Relaxed crystal structures

Gd(OH)2Cl (P21/m), relaxed in PBE:
{"group": "P2_1/m", "cell": {"a": 6.394, "b": 3.699, "c": 6.705, "beta": 106.01}, "sites": [["Gd", "2e", 0.2166, 0.25, 0.3882], ["O", "2e", 0.045, 0.25, 0.6602], ["O", "2e", 0.604, 0.25, 0.4081], ["H", "2e", 0.1342, 0.25, 0.8043], ["H", "2e", 0.6227, 0.25, 0.2683], ["Cl", "2e", 0.7333, 0.25, 0.9285]]}

Eu(OH)2·H2O (Pmc21), relaxed in PBE:
{"group": "Pmc2_1", "cell": {"a": 3.659, "b": 6.249, "c": 6.754}, "sites": [["Eu", "2a", 0, 0.1244, 0], ["O", "2b", 0.5, 0.9421, 0.2174], ["O", "2a", 0, 0.2869, 0.3729], ["O", "2b", 0.5, 0.4314, -0.0029], ["H", "2b", 0.5, 0.799, 0.1602], ["H", "4c", 0.2096, 0.382, 0.4149], ["H", "2b", 0.5, 0.4657, 0.1379]]}

Fe(OH)2 (P-3m1), relaxed in PBE:
{"group": "P-3m1", "cell": {"a": 3.233, "c": 4.767}, "sites": [["Fe", "1a", 0, 0, 0], ["O", "2d", "1/3", "2/3", 0.2231], ["H", "2d", "1/3", "2/3", 0.427]]}

Eu3O2(OH)2 (R-3m), relaxed in PBE:
{"group": "R-3m", "cell": {"a": 3.664, "c": 33.043}, "sites": [["Eu", "3a", 0, 0, 0], ["Eu", "6c", 0, 0, 0.4202], ["O", "6c", 0, 0, 0.2889], ["O", "6c", 0, 0, 0.1264], ["H", "6c", 0, 0, 0.1558]]}

Eu4H2O3 (P-3m1), relaxed in PBE:
{"group": "P-3m1", "cell": {"a": 3.629, "c": 12.167}, "sites": [["O", "1a", 0, 0, 0], ["Eu", "2d", "1/3", "2/3", 0.1192], ["O", "2d", "2/3", "1/3", 0.2367], ["Eu", "2c", 0, 0, 0.3568], ["H", "2d", "1/3", "2/3", 0.4405]]}

Sr4H2O3 (P-3m1), no spin, relaxed in PBE:
{"group": "P-3m1", "cell": {"a": 3.738, "c": 13.072}, "sites": [["O", "1a", 0, 0, 0], ["Sr", "2d", "1/3", "2/3", 0.1135], ["O", "2d", "2/3", "1/3", 0.2267], ["Sr", "2c", 0, 0, 0.3405], ["H", "2d", "1/3", "2/3", 0.4193]]}

Eu7O5(OH)4 (R-3m), relaxed in PBE:
{"group": "R-3m", "cell": {"a": 3.653, "c": 74.861}, "sites": [["Eu", "3a", 0, 0, 0], ["Eu", "6c", 0, 0, 0.3718], ["Eu", "6c", 0, 0, 0.4423], ["Eu", "6c", 0, 0, 0.1858], ["O", "3b", 0, 0, 0.5], ["O", "6c", 0, 0, 0.3137], ["O", "6c", 0, 0, 0.1277], ["O", "6c", 0, 0, 0.0559], ["O", "6c", 0, 0, 0.2419], ["H", "6c", 0, 0, 0.0689], ["H", "6c", 0, 0, 0.2549]]}

Eu2O2H (R3m), relaxed in PBE:
{"group": "R3m", "cell": {"a": 3.641, "c": 40.871}, "sites": [["Eu", "3a", 0, 0, 0.3592], ["Eu", "3a", 0, 0, 0.096], ["Eu", "3a", 0, 0, 0.8334], ["Eu", "3a", 0, 0, 0.5715], ["O", "3a", 0, 0, 0.727], ["O", "3a", 0, 0, 0.4645], ["O", "3a", 0, 0, 0.2019], ["O", "3a", 0, 0, 0.9339], ["H", "3a", 0, 0, 0.9582], ["H", "3a", 0, 0, -0.0019]]}
